Relaxed structures: GaAs0.75Sb0.25/Al0.25Ga0.75As0.9375Sb0.0625 on AlAs0.875Sb0.125(001)

Each layer is strained to the substrate's lattice, and an alloy is one quasirandom cell.

Bulk Al0.25Ga0.75As0.9375Sb0.0625, strained in its (001) plane (4 Al, 15 As, 12 Ga and 1 Sb atoms), relaxed in r2SCAN+rVV10:
32
Lattice="8.1006 0 0 0 8.1006 0 0 0 11.2898" pbc="T T T"
Al 0.1 0.002 0.614
Ga 3.966 0.002 0.638
Al 0.003 4.051 0.704
Ga 4.049 4.051 0.711
As 2.023 0.001 2.12
As 2.025 4.05 2.115
As 6.077 4.051 2.119
Sb 6.079 8.099 2.118
Ga 2.027 2.033 3.531
Ga 2.027 6.068 3.53
Ga 6.071 2.113 3.605
Ga 6.07 5.987 3.605
As 0.014 2.039 4.967
As 4.034 2.042 4.968
As 0.012 6.06 4.965
As 4.035 6.059 4.967
Ga 0.014 4.052 6.37
Ga 4.034 4.052 6.374
Al 0.001 8.098 6.353
Ga 4.051 8.099 6.354
As 2.025 -0.001 7.759
As 6.076 0 7.76
As 2.025 4.047 7.762
As 6.074 4.051 7.761
Al 2.027 2.037 9.148
Ga 2.028 6.058 9.145
Ga 6.07 2.025 9.17
Ga 6.071 6.076 9.17
As 0.016 2.048 10.556
As 4.033 2.043 10.56
As 0.016 6.057 10.558
As 4.034 6.061 10.562

A superlattice of the two layers (6 Al, 40 As, 42 Ga and 8 Sb atoms), relaxed in r2SCAN:
96
Lattice="8.1006 0 0 0 8.1006 0 0 0 34.3326" pbc="T T T"
Ga 8.096 0.028 0.722
Ga 0.103 4.023 0.676
Ga 3.941 4.051 0.722
Ga 4.054 0.002 0.759
As 2.006 0.022 2.132
As 6.096 0.028 2.179
As 2.001 4.028 2.178
Sb 6.093 4.038 2.178
Ga 1.951 6.089 3.499
Ga 2.019 2.01 3.592
Ga 6.185 6.173 3.639
Ga 6.079 1.946 3.719
As 0.049 2.008 5.064
As 3.999 2.001 5.063
As 0.07 6.095 5.055
Sb 4.016 6.091 5.055
Ga 0.107 0.002 6.479
Ga 0.09 4.049 6.459
Ga 3.956 3.957 6.531
Ga 3.94 0.085 6.561
As 2.004 0.017 8.006
Sb 6.091 0.014 8.005
As 2.007 4.036 7.999
Sb 6.088 4.036 8.009
Ga 2.009 2.013 9.424
Ga 2.023 6.091 9.404
Ga 6.089 2.022 9.613
Ga 6.072 6.079 9.593
As 0.053 2.007 10.903
As 3.999 2.008 10.903
As 0.05 6.095 10.903
As 3.996 6.097 10.902
Ga 0.096 4.038 12.245
Ga 0.033 0.017 12.338
Ga 3.946 4.054 12.262
Ga 4.021 0.002 12.355
As 6.092 0.025 13.74
As 2.009 4.034 13.73
Sb 6.084 4.046 13.741
As 2.014 0.013 13.781
Ga 1.955 6.05 15.111
Ga 2.024 2.047 15.185
Ga 6.175 6.18 15.206
Ga 6.075 1.944 15.276
As 0.034 2.03 16.638
As 4.017 2.028 16.648
As 0.048 6.068 16.641
Sb 4.03 6.079 16.655
Al 0.125 0.003 18.007
Ga 3.921 0.097 18.122
Al 0.006 4.041 18.072
Ga 4.055 3.961 18.161
Sb 6.093 0.013 19.516
As 2.008 4.029 19.526
As 6.101 4.021 19.531
As 1.989 0.02 19.58
Ga 2.025 6.057 20.941
Ga 2 2.043 20.982
Ga 6.098 2.101 21.038
Ga 6.071 5.985 20.993
As 0.01 2.039 22.425
As 4.038 2.042 22.376
As 0.007 6.056 22.372
As 4.039 6.054 22.367
Ga 0.01 4.061 23.798
Ga 4.037 4.051 23.784
Al 0.001 8.085 23.776
Ga 4.051 8.096 23.758
As 2.028 4.049 25.175
As 6.069 4.054 25.176
As 2.029 8.095 25.173
As 6.072 8.095 25.172
Al 2.027 2.036 26.559
Ga 6.069 2.026 26.576
Ga 2.03 6.056 26.56
Ga 6.068 6.073 26.582
As 0.013 2.05 27.964
As 4.036 2.046 27.968
As 0.013 6.053 27.968
As 4.036 6.057 27.97
Al 0.089 0.001 29.305
Ga 3.978 8.098 29.323
Al 0.003 4.051 29.409
Ga 4.048 4.053 29.413
As 2.027 4.053 30.819
As 6.075 4.056 30.824
As 2.027 8.097 30.778
Sb 6.077 8.094 30.826
Ga 2.039 2.006 32.197
Ga 2.027 6.093 32.214
Ga 6.059 2.115 32.304
Ga 6.069 5.984 32.326
As 0.03 2.025 33.615
As 4.018 2.029 33.668
As 0.03 6.074 33.665
As 4.015 6.074 33.674
